Relaxed structures from a DFT study of S substituting for Al at the coincidence interface of RuAl(110) with N-terminated TiN(111)

They can include metastable forms and reference structures, such as a clean host or a free molecule. Learned potentials proposed many of the starting structures, and made any amorphous part.

A periodic cell (Al77N84Ru78STi63), relaxed in r2SCAN with the first 68 atoms held:
303
Lattice="-2.9827 8.4365 0 -17.8964 -4.2182 0 0.0428 -0.6317 20.9972" pbc="T T T"
Ti -6.276 -0.769 17.341
Ti -1.321 0.802 17.264
Ti -15.205 1.019 17.34
Ti -4.257 1.421 17.283
Ti -18.213 1.636 17.342
Ti -11.225 5.445 17.327
Ti -3.301 6.458 17.33
Ti -16.229 -4.036 17.393
Ti -11.24 -2.417 17.398
Ti -17.233 -1.185 17.447
Ti -9.238 -0.168 17.371
Ti -12.188 0.432 17.402
Ti -7.21 2.055 17.411
Ti -16.2 3.789 17.416
Ti -5.223 4.242 17.444
Ti -8.235 4.855 17.353
Ti -6.272 7.06 17.384
Ti -14.247 -1.791 17.511
Ti -10.185 2.658 17.452
Ti -13.209 3.204 17.458
Ti -2.273 3.633 17.485
N -17.883 -4.485 18.329
N -19.894 1.172 18.316
N -3.921 3.05 18.325
N -17.866 3.3 18.32
N -6.909 3.782 18.322
N -18.877 -1.853 18.401
N -2.942 0.342 18.428
N -14.887 2.618 18.404
N -9.933 4.431 18.433
N -4.916 5.973 18.383
N -15.898 -2.361 18.492
N -10.828 -0.698 18.526
N -16.986 0.495 18.493
N -5.899 0.877 18.505
N -8.864 1.602 18.53
N -11.845 2.06 18.506
N -12.892 4.904 18.521
N -12.853 -2.908 18.565
N -7.933 -1.406 18.616
N -13.88 -0.031 18.613
N -7.905 6.545 18.618
Ru -12.301 -0.96 19.931
Ru -15.267 -0.964 19.99
Ru -9.402 -0.799 20.03
Ru -6.415 -0.804 19.986
Al -1.974 1.276 20.005
Ru -18.279 -0.886 20.083
Ru -3.489 -0.833 20.1
Al -13.861 1.266 20.127
Ru -9.4 3.31 20.069
Ru -12.399 3.364 20.076
Al -10.833 5.459 20.068
Al -16.813 -3.007 20.161
Al -10.811 -3.02 20.215
Al -19.839 1.221 20.199
Al -16.813 1.253 20.227
Al -10.934 1.277 20.153
Al -7.927 1.266 20.227
Al -4.974 1.277 20.187
Ru -18.278 3.332 20.22
Ru -3.528 3.348 20.229
Ru -15.349 3.351 20.187
Ru -6.46 3.392 20.171
Al -7.901 5.463 20.235
Al -4.966 5.511 20.235
Ru -3.383 7.598 20.181
Al -13.825 -3.034 20.267
Ru -18.413 -2.353 1.161
Ru -15.414 -2.355 1.217
Ru -12.386 -2.332 1.228
Al -16.874 -0.25 1.24
Al -13.914 -0.256 1.244
Ru -15.368 1.839 1.181
Ru -12.417 1.836 1.156
Ru -9.454 1.837 1.203
Ru -18.374 1.87 1.205
Ru -6.463 1.867 1.213
Ru -3.46 1.898 1.174
Al -13.869 3.976 1.244
Al -10.928 3.969 1.199
Ru -12.389 6.115 1.184
Ru -9.466 6.1 1.151
Ru -6.482 6.101 1.244
Ru -3.482 6.087 1.209
Al -10.936 -0.242 1.261
Al -7.918 -0.236 1.274
Al -4.971 -0.227 1.27
Al -2.03 -0.235 1.259
Al -19.903 3.974 1.306
Al -16.867 3.977 1.318
Al -7.983 3.977 1.268
Al -4.995 3.991 1.339
Al -1.936 3.989 1.262
Al -13.905 -2.351 3.339
Al -10.906 -2.352 3.335
Al -16.924 -2.349 3.323
Ru -18.378 -0.233 3.34
Ru -15.409 -0.241 3.338
Ru -12.422 -0.243 3.342
Ru -6.458 -0.235 3.346
Al -19.878 1.881 3.338
Al -16.888 1.877 3.327
Al -13.908 1.865 3.319
Al -10.945 1.862 3.322
Al -7.952 1.87 3.326
Al -4.956 1.879 3.33
Al -1.99 1.877 3.315
Ru -12.413 3.971 3.318
Ru -9.468 3.977 3.313
Al -10.925 6.089 3.326
Al -7.98 6.09 3.327
Al -4.972 6.093 3.348
Ru -9.436 -0.244 3.354
Ru -3.486 -0.228 3.351
Ru -18.387 3.988 3.368
Ru -15.382 3.978 3.351
Ru -6.477 3.979 3.358
Ru -3.463 3.982 3.355
Ru -3.494 8.204 3.354
Ru -12.405 -2.351 5.443
Ru -9.436 -2.356 5.442
Ru -18.417 -2.333 5.44
Ru -15.41 -2.343 5.427
Ru -15.411 1.876 5.447
Ru -12.437 1.873 5.429
Ru -9.436 1.867 5.415
Ru -6.464 1.878 5.445
Al -7.996 3.98 5.403
Al -4.965 3.991 5.434
Al -1.979 3.997 5.445
Ru -6.484 6.088 5.443
Al -16.913 -0.229 5.471
Al -13.919 -0.24 5.458
Al -10.933 -0.239 5.453
Al -7.928 -0.239 5.465
Al -4.979 -0.234 5.462
Al -2.011 -0.231 5.458
Ru -18.388 1.892 5.457
Ru -3.48 1.893 5.461
Al -19.897 3.994 5.46
Al -16.874 3.991 5.473
Al -13.905 3.978 5.471
Al -10.946 3.975 5.458
Ru -9.452 6.093 5.45
Ru -3.472 6.089 5.458
Al -10.886 -2.353 7.541
Al -16.934 -2.316 7.477
Al -13.892 -2.331 7.494
Ru -9.415 -0.254 7.549
Al -4.978 1.797 7.48
Al -13.959 1.866 7.532
Al -10.9 1.862 7.456
Al -7.932 1.861 7.508
Al -2.042 1.893 7.545
Ru -6.473 4.02 7.55
Al -10.932 6.068 7.53
Al -7.983 6.104 7.533
Al -4.96 6.174 7.491
Ru -3.518 -0.25 7.622
Ru -18.457 -0.182 7.606
Ru -15.427 -0.225 7.59
Ru -12.415 -0.232 7.586
Ru -0.531 -0.21 7.577
Al -19.886 1.927 7.557
Al -16.923 1.895 7.553
Ru -12.436 3.95 7.614
Ru -18.379 4.011 7.58
Ru -15.382 3.989 7.633
Ru -9.424 3.981 7.577
Ru -6.439 -0.253 7.663
Ru -3.521 4.055 7.673
S -5.069 3.76 9.219
Al -19.927 4.071 9.536
Ru -12.465 -2.379 9.615
Ru -18.43 -2.312 9.601
Ru -15.479 -2.317 9.574
Al -10.883 -0.3 9.559
Al -7.956 -0.258 9.572
Al -16.945 -0.235 9.564
Al -13.911 -0.223 9.594
Al -2.095 -0.173 9.585
Ru -9.375 1.804 9.629
Ru -12.319 1.86 9.57
Al -10.882 3.924 9.605
Al -7.994 3.94 9.622
Al -16.935 4.018 9.641
Ru -9.381 -2.396 9.698
Ru -15.465 1.887 9.71
Ru -6.393 1.964 9.689
Ru -3.511 1.966 9.741
Al -1.971 3.986 9.685
Ru -6.328 5.907 9.732
Al -4.986 -0.279 9.753
Ru -18.477 1.985 9.791
Al -13.876 3.939 9.788
Ru -9.449 6.011 9.815
Ru -3.497 6.254 9.876
N -7.862 6.628 11.143
N -7.929 -1.345 11.181
N -1.955 5.234 11.191
N -2.969 0.326 11.259
N -16.749 0.487 11.315
N -5.93 0.782 11.341
N -17.832 3.345 11.311
N -7.019 3.593 11.289
N -9.936 4.327 11.279
N -4.974 5.934 11.283
N -2.975 8.09 11.255
N -18.829 -1.646 11.421
N -10.925 -0.772 11.41
N -14.856 2.836 11.396
N -12.898 4.861 11.369
N -12.867 -2.971 11.466
N -15.856 -2.319 11.482
N -13.838 -0.185 11.478
N -8.925 1.412 11.482
N -11.918 2.154 11.472
N -3.907 3.086 11.454
Ti -10.614 0.959 12.345
Ti -13.564 1.571 12.316
Ti -5.631 2.554 12.312
Ti -19.485 2.771 12.291
Ti -14.514 -3.422 12.415
Ti -17.512 -2.811 12.378
Ti -9.57 -1.858 12.419
Ti -2.593 1.979 12.381
Ti -16.498 2.17 12.357
Ti -8.628 3.145 12.402
Ti -3.655 4.76 12.38
Ti -6.598 5.382 12.38
Ti -4.585 7.615 12.406
Ti -12.536 -1.256 12.467
Ti -15.514 -0.649 12.452
Ti -4.607 -0.243 12.465
Ti -18.51 -0.039 12.469
Ti -7.606 0.349 12.461
Ti -11.587 3.781 12.512
Ti -14.516 4.4 12.534
Ti -9.574 5.974 12.457
N -18.184 1.658 13.64
N -5.277 4.231 13.629
N -8.246 4.838 13.644
N -3.277 6.451 13.617
N -6.275 7.034 13.636
N -16.213 -4.021 13.677
N -11.214 -2.38 13.75
N -14.201 -1.807 13.747
N -17.186 -1.184 13.697
N -6.271 -0.795 13.679
N -9.248 -0.191 13.718
N -12.218 0.425 13.74
N -1.296 0.832 13.661
N -15.195 1.043 13.7
N -4.286 1.43 13.673
N -7.254 2.021 13.682
N -10.239 2.623 13.72
N -13.207 3.225 13.744
N -2.271 3.658 13.673
N -16.197 3.835 13.738
N -11.219 5.462 13.69
Ti -17.859 -4.538 14.826
Ti -2.966 0.257 14.849
Ti -15.871 -2.307 14.936
Ti -18.864 -1.717 14.884
Ti -7.897 -1.324 14.907
Ti -10.857 -0.722 14.927
Ti -13.87 -0.133 14.939
Ti -16.86 0.492 14.904
Ti -5.947 0.878 14.885
Ti -19.862 1.12 14.866
Ti -8.918 1.493 14.938
Ti -11.897 2.094 14.938
Ti -14.856 2.699 14.93
Ti -3.935 3.103 14.873
Ti -17.851 3.289 14.869
Ti -6.927 3.706 14.868
Ti -9.896 4.327 14.909
Ti -4.984 5.933 14.864
Ti -7.934 6.528 14.878
Ti -12.884 -2.907 14.981
Ti -12.866 4.942 14.953
N -1.639 -0.855 16.05
N -14.528 -3.435 16.13
N -17.526 -2.852 16.07
N -4.614 -0.261 16.102
N -18.533 -0.059 16.102
N -7.589 0.37 16.147
N -2.626 1.977 16.058
N -16.536 2.163 16.108
N -5.604 2.58 16.08
N -19.524 2.79 16.056
N -8.581 3.184 16.116
N -11.555 3.762 16.141
N -3.62 4.777 16.057
N -6.591 5.393 16.078
N -9.563 6 16.111
N -9.564 -1.83 16.155
N -12.551 -1.25 16.19
N -15.541 -0.676 16.17
N -10.565 0.975 16.162
N -13.545 1.545 16.15
N -14.523 4.361 16.157

A slab (Al77N84Ru78STi63), relaxed in r2SCAN with the first 68 atoms held:
303
Lattice="-2.9827 8.4365 0 -17.8964 -4.2182 0 0 0 32.23" pbc="T T F"
Ti -1.321 0.802 12.336
Ti -6.276 -0.769 12.412
Ti -9.238 -0.168 12.442
Ti -15.205 1.019 12.412
Ti -4.257 1.421 12.355
Ti -18.213 1.636 12.414
Ti -8.235 4.855 12.425
Ti -11.225 5.445 12.398
Ti -3.301 6.458 12.401
Ti -11.24 -2.417 12.469
Ti -17.233 -1.185 12.519
Ti -12.188 0.432 12.473
Ti -7.21 2.055 12.483
Ti -10.185 2.658 12.524
Ti -13.209 3.204 12.53
Ti -16.2 3.789 12.487
Ti -5.223 4.242 12.515
Ti -19.212 4.401 12.464
Ti -6.272 7.06 12.455
Ti -14.247 -1.791 12.582
Ti -2.273 3.633 12.556
N -3.921 3.05 13.396
N -17.866 3.3 13.392
N -6.909 3.782 13.394
N -1.998 5.39 13.387
N -2.969 8.17 13.4
N -2.942 0.342 13.499
N -0.981 2.365 13.473
N -14.887 2.618 13.476
N -9.933 4.431 13.505
N -4.916 5.973 13.455
N -12.853 -2.908 13.636
N -15.898 -2.361 13.563
N -10.828 -0.698 13.597
N -16.986 0.495 13.564
N -5.899 0.877 13.577
N -8.864 1.602 13.601
N -11.845 2.06 13.577
N -12.892 4.904 13.593
N -7.933 -1.406 13.687
N -13.88 -0.031 13.684
N -7.905 6.545 13.69
Ru -12.301 -0.96 15.003
Ru -15.267 -0.964 15.062
Ru -9.402 -0.799 15.101
Ru -6.415 -0.804 15.058
Al -1.974 1.276 15.077
Ru -9.4 3.31 15.141
Ru -12.399 3.364 15.148
Al -10.833 5.459 15.139
Al -16.813 -3.007 15.232
Ru -18.279 -0.886 15.155
Al -13.861 1.266 15.199
Al -10.934 1.277 15.225
Ru -6.46 3.392 15.242
Ru -6.472 7.604 15.171
Al -13.825 -3.034 15.338
Al -16.813 1.253 15.299
Al -7.927 1.266 15.298
Al -4.974 1.277 15.258
Ru -18.278 3.332 15.291
Ru -3.528 3.348 15.3
Ru -15.349 3.351 15.258
Al -13.794 5.417 15.286
Al -1.943 5.439 15.27
Al -7.901 5.463 15.307
Al -4.966 5.511 15.307
Ru -3.383 7.598 15.253
N -15.861 -2.291 6.54
N -7.932 -1.292 6.54
N -2.956 0.321 6.5
N -16.856 0.519 6.537
N -5.947 0.922 6.52
N -8.925 1.519 6.549
N -0.954 2.533 6.512
N -3.948 3.134 6.509
N -17.85 3.335 6.533
N -6.937 3.729 6.522
N -9.92 4.327 6.54
N -1.95 5.342 6.512
N -4.942 5.941 6.506
N -7.933 6.54 6.517
N -2.943 8.158 6.505
N -12.888 -2.898 6.559
N -10.907 -0.689 6.559
N -13.879 -0.087 6.559
N -11.898 2.117 6.563
N -14.872 2.725 6.558
N -12.898 4.932 6.558
Ti -2.616 2.022 7.247
Ti -4.606 7.644 7.236
Ti -14.541 -3.407 7.304
Ti -17.523 -2.799 7.264
Ti -9.58 -1.804 7.301
Ti -12.554 -1.2 7.317
Ti -15.535 -0.594 7.299
Ti -4.616 -0.191 7.251
Ti -18.522 0.013 7.269
Ti -7.596 0.407 7.293
Ti -10.569 1.007 7.322
Ti -13.548 1.61 7.317
Ti -16.531 2.217 7.289
Ti -5.604 2.622 7.268
Ti -19.515 2.823 7.254
Ti -8.588 3.219 7.293
Ti -11.57 3.818 7.308
Ti -14.55 4.423 7.316
Ti -3.613 4.832 7.262
Ti -6.6 5.428 7.264
Ti -9.584 6.028 7.277
N -17.191 -1.181 8.83
N -6.275 -0.77 8.814
N -9.256 -0.167 8.843
N -1.297 0.831 8.791
N -4.285 1.434 8.797
N -18.181 1.627 8.824
N -7.264 2.037 8.829
N -2.278 3.647 8.799
N -16.194 3.843 8.845
N -5.275 4.248 8.796
N -19.182 4.446 8.815
N -8.261 4.844 8.814
N -11.241 5.444 8.837
N -3.276 6.451 8.796
N -6.273 7.054 8.795
N -11.236 -2.387 8.858
N -14.208 -1.79 8.858
N -12.23 0.421 8.86
N -15.201 1.017 8.852
N -10.242 2.635 8.852
N -13.214 3.235 8.858
Ti -2.968 0.286 9.872
Ti -16.838 0.49 9.937
Ti -5.959 0.901 9.931
Ti -0.97 2.51 9.912
Ti -3.957 3.105 9.932
Ti -17.835 3.295 9.937
Ti -9.91 4.327 9.944
Ti -1.953 5.313 9.922
Ti -4.971 5.923 9.925
Ti -7.962 6.53 9.937
Ti -2.923 8.119 9.873
Ti -12.879 -2.907 9.996
Ti -15.857 -2.313 9.977
Ti -7.938 -1.311 9.962
Ti -10.868 -0.714 9.984
Ti -13.838 -0.125 9.979
Ti -8.911 1.514 9.996
Ti -11.892 2.108 9.993
Ti -14.867 2.703 9.969
Ti -6.926 3.719 9.95
Ti -12.897 4.932 9.969
N -17.523 -2.856 11.131
N -2.616 1.968 11.119
N -19.529 2.788 11.119
N -3.614 4.775 11.132
N -6.596 5.405 11.148
N -4.628 7.59 11.108
N -9.574 -1.838 11.206
N -12.56 -1.253 11.249
N -15.541 -0.674 11.23
N -4.614 -0.252 11.157
N -18.524 -0.066 11.171
N -7.584 0.371 11.21
N -10.566 0.978 11.226
N -13.549 1.544 11.21
N -16.536 2.159 11.172
N -5.601 2.583 11.156
N -8.591 3.196 11.188
N -11.568 3.767 11.205
N -14.53 4.357 11.218
N -17.51 4.994 11.195
N -9.571 6.003 11.164
Ru -15.321 1.197 17.25
Ru -12.371 1.198 17.227
Ru -0.471 1.225 17.235
Ru -3.415 1.255 17.25
Ru -9.419 5.462 17.227
Ru -15.368 -2.995 17.286
Al -16.831 -0.891 17.311
Al -13.864 -0.895 17.31
Al -10.89 -0.88 17.33
Al -7.874 -0.873 17.346
Al -4.927 -0.867 17.34
Ru -18.329 1.227 17.276
Ru -9.406 1.2 17.277
Ru -6.418 1.228 17.292
Al -13.822 3.338 17.314
Al -10.878 3.331 17.275
Al -7.937 3.336 17.342
Al -1.894 3.346 17.334
Ru -3.436 5.446 17.286
Ru -15.323 5.466 17.3
Ru -12.341 5.479 17.254
Ru -6.437 5.457 17.318
Al -4.969 7.56 17.325
Al -19.858 3.334 17.373
Al -16.818 3.337 17.386
Al -4.946 3.348 17.415
Al -16.865 -2.994 19.395
Al -13.865 -2.996 19.411
Ru -18.334 -0.883 19.416
Ru -15.356 -0.886 19.404
Ru -12.374 -0.885 19.413
Ru -9.39 -0.887 19.426
Ru -6.407 -0.88 19.425
Al -16.838 1.229 19.393
Al -13.853 1.223 19.397
Al -10.889 1.22 19.399
Al -7.914 1.222 19.419
Al -4.908 1.233 19.405
Al -1.937 1.229 19.39
Ru -18.342 3.34 19.433
Ru -15.334 3.335 19.419
Ru -12.362 3.33 19.39
Ru -9.407 3.331 19.402
Ru -6.43 3.328 19.443
Ru -3.414 3.334 19.438
Al -13.842 5.442 19.415
Al -10.875 5.444 19.402
Al -7.928 5.442 19.41
Al -4.924 5.441 19.419
Al -1.933 5.449 19.413
Ru -6.416 7.558 19.427
Ru -3.446 7.558 19.424
Ru -15.358 -2.996 21.53
Al -16.842 -0.887 21.522
Al -13.867 -0.887 21.518
Al -10.884 -0.893 21.523
Al -7.904 -0.886 21.529
Al -4.92 -0.885 21.533
Ru -18.33 1.223 21.531
Ru -15.363 1.23 21.52
Ru -12.366 1.227 21.524
Ru -9.4 1.218 21.535
Ru -6.41 1.22 21.535
Ru -3.424 1.227 21.534
Ru -0.448 1.227 21.527
Al -19.842 3.331 21.513
Al -16.835 3.333 21.517
Al -13.852 3.329 21.522
Al -10.892 3.328 21.517
Al -7.914 3.33 21.52
Al -4.921 3.332 21.525
Al -1.928 3.337 21.53
Ru -15.36 5.432 21.527
Ru -12.36 5.43 21.529
Ru -9.4 5.442 21.541
Ru -6.417 5.44 21.533
Ru -3.431 5.441 21.533
Al -4.923 7.551 21.53
Al -16.848 -2.999 23.634
Al -13.856 -3.004 23.639
Ru -18.334 -0.887 23.619
Ru -15.359 -0.897 23.625
Ru -12.376 -0.892 23.633
Ru -9.392 -0.884 23.631
Ru -6.415 -0.889 23.625
Al -16.833 1.225 23.645
Al -13.868 1.151 23.564
Al -10.897 1.224 23.646
Al -7.907 1.22 23.639
Al -4.922 1.219 23.642
Al -1.931 1.222 23.642
Ru -18.338 3.329 23.59
Ru -9.399 3.327 23.597
Ru -6.415 3.327 23.619
Ru -3.43 3.33 23.619
Al -7.904 5.439 23.641
Al -4.923 5.439 23.637
Al -1.933 5.438 23.631
Al -13.862 5.503 23.567
Ru -6.409 7.55 23.622
Ru -3.426 7.548 23.617
Ru -15.302 3.329 23.689
Ru -12.428 3.326 23.693
Al -10.897 5.432 23.656
S -13.865 3.33 25.596
Ru -18.319 -2.979 25.727
Ru -15.353 -2.973 25.724
Al -13.84 -0.878 25.703
Al -10.914 -0.904 25.706
Al -7.932 -0.944 25.715
Al -4.91 -0.884 25.708
Al -16.819 -0.836 25.71
Ru -18.352 1.208 25.723
Ru -9.4 1.189 25.731
Ru -6.43 1.197 25.727
Ru -3.427 1.218 25.73
Ru -15.29 1.338 25.711
Ru -12.421 1.332 25.714
Al -19.834 3.335 25.693
Al -16.987 3.322 25.705
Al -10.749 3.333 25.713
Al -7.901 3.318 25.698
Al -4.929 3.318 25.707
Al -1.942 3.319 25.704
Ru -15.316 5.32 25.711
Ru -12.443 5.322 25.717
Ru -9.381 5.448 25.734
Ru -6.411 5.435 25.728
Ru -3.424 5.433 25.722
Al -4.907 7.554 25.707

A slab (Al77N84Ru78STi63), relaxed in r2SCAN with the first 68 atoms held:
303
Lattice="-2.9827 8.4365 0 -17.8964 -4.2182 0 0 0 32.23" pbc="T T F"
Ti -1.321 0.802 12.336
Ti -6.276 -0.769 12.412
Ti -9.238 -0.168 12.442
Ti -15.205 1.019 12.412
Ti -4.257 1.421 12.355
Ti -18.213 1.636 12.414
Ti -8.235 4.855 12.425
Ti -11.225 5.445 12.398
Ti -3.301 6.458 12.401
Ti -11.24 -2.417 12.469
Ti -17.233 -1.185 12.519
Ti -12.188 0.432 12.473
Ti -7.21 2.055 12.483
Ti -10.185 2.658 12.524
Ti -13.209 3.204 12.53
Ti -16.2 3.789 12.487
Ti -5.223 4.242 12.515
Ti -19.212 4.401 12.464
Ti -6.272 7.06 12.455
Ti -14.247 -1.791 12.582
Ti -2.273 3.633 12.556
N -3.921 3.05 13.396
N -17.866 3.3 13.392
N -6.909 3.782 13.394
N -1.998 5.39 13.387
N -2.969 8.17 13.4
N -2.942 0.342 13.499
N -0.981 2.365 13.473
N -14.887 2.618 13.476
N -9.933 4.431 13.505
N -4.916 5.973 13.455
N -12.853 -2.908 13.636
N -15.898 -2.361 13.563
N -10.828 -0.698 13.597
N -16.986 0.495 13.564
N -5.899 0.877 13.577
N -8.864 1.602 13.601
N -11.845 2.06 13.577
N -12.892 4.904 13.593
N -7.933 -1.406 13.687
N -13.88 -0.031 13.684
N -7.905 6.545 13.69
Ru -12.301 -0.96 15.003
Ru -15.267 -0.964 15.062
Ru -9.402 -0.799 15.101
Ru -6.415 -0.804 15.058
Al -1.974 1.276 15.077
Ru -9.4 3.31 15.141
Ru -12.399 3.364 15.148
Al -10.833 5.459 15.139
Al -16.813 -3.007 15.232
Ru -18.279 -0.886 15.155
Al -13.861 1.266 15.199
Al -10.934 1.277 15.225
Ru -6.46 3.392 15.242
Ru -6.472 7.604 15.171
Al -13.825 -3.034 15.338
Al -16.813 1.253 15.299
Al -7.927 1.266 15.298
Al -4.974 1.277 15.258
Ru -18.278 3.332 15.291
Ru -3.528 3.348 15.3
Ru -15.349 3.351 15.258
Al -13.794 5.417 15.286
Al -1.943 5.439 15.27
Al -7.901 5.463 15.307
Al -4.966 5.511 15.307
Ru -3.383 7.598 15.253
S -12.824 5.378 4.938
N -15.867 -2.288 6.536
N -2.955 0.319 6.499
N -16.861 0.515 6.531
N -5.941 0.919 6.519
N -8.918 1.517 6.548
N -0.956 2.531 6.509
N -3.944 3.132 6.507
N -17.858 3.334 6.531
N -6.928 3.726 6.519
N -12.903 4.884 6.491
N -1.951 5.339 6.511
N -4.94 5.939 6.505
N -7.932 6.535 6.52
N -2.945 8.158 6.504
N -12.892 -2.91 6.573
N -7.913 -1.296 6.552
N -10.926 -0.686 6.567
N -13.879 -0.08 6.561
N -11.888 2.122 6.569
N -14.882 2.737 6.564
N -9.922 4.308 6.556
Ti -4.606 7.642 7.24
Ti -14.568 -3.409 7.312
Ti -17.53 -2.799 7.267
Ti -9.569 -1.749 7.317
Ti -12.57 -1.192 7.336
Ti -15.541 -0.591 7.302
Ti -4.609 -0.194 7.256
Ti -18.527 0.009 7.272
Ti -7.58 0.411 7.302
Ti -10.561 1.004 7.331
Ti -13.553 1.62 7.32
Ti -2.616 2.019 7.25
Ti -16.55 2.209 7.291
Ti -5.593 2.62 7.272
Ti -19.523 2.82 7.258
Ti -8.563 3.207 7.301
Ti -3.612 4.83 7.266
Ti -6.592 5.425 7.269
Ti -9.57 6.026 7.296
Ti -11.489 3.76 7.394
Ti -14.647 4.405 7.402
N -11.229 -2.397 8.845
N -17.19 -1.181 8.826
N -6.271 -0.774 8.813
N -9.26 -0.175 8.821
N -1.295 0.831 8.789
N -15.2 1.017 8.849
N -4.285 1.433 8.794
N -18.176 1.627 8.819
N -7.267 2.035 8.822
N -10.254 2.638 8.836
N -2.276 3.647 8.795
N -16.186 3.846 8.828
N -5.275 4.247 8.793
N -19.178 4.448 8.809
N -8.26 4.841 8.817
N -11.251 5.439 8.827
N -3.273 6.451 8.794
N -6.272 7.053 8.793
N -14.21 -1.789 8.856
N -12.238 0.419 8.86
N -13.213 3.24 8.853
Ti -2.966 0.285 9.876
Ti -16.839 0.488 9.939
Ti -5.959 0.897 9.933
Ti -0.97 2.509 9.915
Ti -3.955 3.105 9.934
Ti -17.825 3.295 9.942
Ti -1.95 5.314 9.924
Ti -4.969 5.923 9.928
Ti -7.96 6.53 9.94
Ti -2.919 8.119 9.875
Ti -12.876 -2.903 10.011
Ti -15.857 -2.312 9.979
Ti -7.938 -1.324 9.96
Ti -10.878 -0.729 9.985
Ti -13.842 -0.13 9.981
Ti -8.918 1.504 9.997
Ti -11.905 2.097 10.009
Ti -14.863 2.689 9.99
Ti -6.925 3.719 9.952
Ti -9.909 4.332 9.96
Ti -12.898 4.923 9.975
N -17.522 -2.856 11.13
N -2.616 1.969 11.119
N -19.527 2.788 11.117
N -3.613 4.774 11.132
N -6.595 5.404 11.148
N -4.626 7.589 11.108
N -9.575 -1.839 11.207
N -15.541 -0.676 11.231
N -4.614 -0.252 11.158
N -18.524 -0.066 11.17
N -7.587 0.369 11.206
N -10.566 0.974 11.226
N -13.549 1.541 11.216
N -16.538 2.158 11.175
N -5.602 2.581 11.155
N -8.592 3.191 11.187
N -11.568 3.763 11.208
N -14.531 4.355 11.222
N -17.51 4.993 11.197
N -9.569 6.004 11.168
N -12.56 -1.252 11.253
Ru -15.322 1.201 17.246
Ru -12.37 1.203 17.224
Ru -0.473 1.226 17.236
Ru -12.339 5.483 17.249
Ru -9.416 5.467 17.225
Ru -15.369 -2.993 17.284
Al -16.832 -0.889 17.313
Al -13.865 -0.892 17.311
Al -10.889 -0.876 17.33
Al -7.871 -0.867 17.347
Al -4.924 -0.862 17.342
Ru -18.331 1.23 17.275
Ru -9.404 1.205 17.276
Ru -6.416 1.234 17.293
Ru -3.415 1.258 17.253
Al -13.821 3.342 17.318
Al -10.876 3.335 17.276
Al -7.937 3.34 17.347
Al -1.895 3.349 17.335
Ru -3.437 5.449 17.288
Ru -15.323 5.469 17.295
Ru -6.436 5.461 17.321
Al -4.968 7.563 17.329
Al -19.857 3.337 17.379
Al -16.821 3.339 17.388
Al -4.946 3.353 17.419
Al -16.869 -2.989 19.392
Al -13.87 -2.988 19.397
Ru -18.337 -0.88 19.419
Ru -15.359 -0.878 19.403
Ru -12.373 -0.878 19.41
Ru -9.385 -0.88 19.425
Ru -6.402 -0.868 19.429
Al -16.846 1.233 19.381
Al -13.852 1.232 19.382
Al -10.882 1.228 19.384
Al -7.909 1.232 19.417
Al -4.905 1.242 19.412
Al -1.937 1.234 19.396
Ru -18.338 3.345 19.444
Ru -15.337 3.341 19.424
Ru -12.356 3.34 19.395
Ru -9.409 3.341 19.411
Ru -3.413 3.342 19.444
Al -13.84 5.448 19.399
Al -4.924 5.448 19.425
Al -10.865 5.455 19.389
Al -7.925 5.451 19.411
Al -1.934 5.456 19.414
Ru -6.415 7.565 19.433
Ru -3.444 7.563 19.433
Ru -6.43 3.338 19.452
Ru -15.361 -2.99 21.52
Al -16.845 -0.882 21.528
Al -13.87 -0.878 21.507
Al -10.879 -0.881 21.511
Al -7.898 -0.869 21.534
Al -4.923 -0.871 21.546
Ru -18.33 1.233 21.526
Ru -15.372 1.239 21.491
Ru -12.358 1.237 21.494
Ru -9.397 1.233 21.525
Ru -6.409 1.237 21.542
Ru -3.423 1.238 21.544
Ru -0.446 1.231 21.533
Al -19.83 3.339 21.533
Al -13.851 3.339 21.526
Al -7.925 3.343 21.538
Al -4.917 3.345 21.536
Al -1.923 3.345 21.542
Ru -15.365 5.442 21.497
Ru -12.348 5.442 21.499
Ru -9.397 5.455 21.535
Ru -6.42 5.451 21.541
Ru -3.426 5.451 21.541
Al -4.924 7.559 21.54
Al -16.825 3.342 21.555
Al -10.9 3.34 21.554
Al -13.87 1.197 23.482
Al -13.853 5.483 23.485
Al -16.834 -2.993 23.633
Al -13.869 -2.995 23.603
Ru -18.323 -0.883 23.636
Ru -15.344 -0.884 23.624
Ru -12.374 -0.88 23.61
Ru -9.404 -0.87 23.629
Ru -6.425 -0.867 23.642
Al -19.817 1.226 23.641
Al -16.84 1.225 23.618
Al -10.883 1.242 23.611
Al -7.918 1.241 23.637
Ru -18.319 3.333 23.631
Ru -9.414 3.349 23.638
Ru -6.42 3.346 23.625
Ru -3.425 3.341 23.631
Al -10.889 5.458 23.63
Al -4.921 5.452 23.647
Ru -6.411 7.565 23.634
Ru -3.418 7.556 23.624
Al -4.925 1.237 23.656
Al -1.925 1.231 23.656
Ru -15.303 3.346 23.73
Ru -12.425 3.337 23.726
Al -7.915 5.459 23.652
Ru -15.169 1.273 25.623
Ru -12.562 1.323 25.611
Ru -15.171 5.353 25.604
Ru -12.563 5.421 25.634
Ru -18.293 -2.969 25.735
Ru -15.343 -3.023 25.728
Al -13.807 -1.009 25.679
Al -7.977 -0.916 25.718
Al -4.927 -0.869 25.721
Al -16.771 -0.833 25.712
Al -10.944 -0.745 25.682
Ru -18.313 1.224 25.731
Ru -6.452 1.216 25.735
Ru -3.426 1.233 25.74
Ru -9.41 1.271 25.734
Al -19.832 3.316 25.702
Al -4.938 3.326 25.709
Al -1.923 3.332 25.716
Al -7.9 3.366 25.707
Ru -3.425 5.434 25.732
Ru -9.419 5.46 25.741
Ru -6.408 5.464 25.737
Al -4.896 7.574 25.709
Al -16.85 3.31 25.757
Al -10.89 3.375 25.758
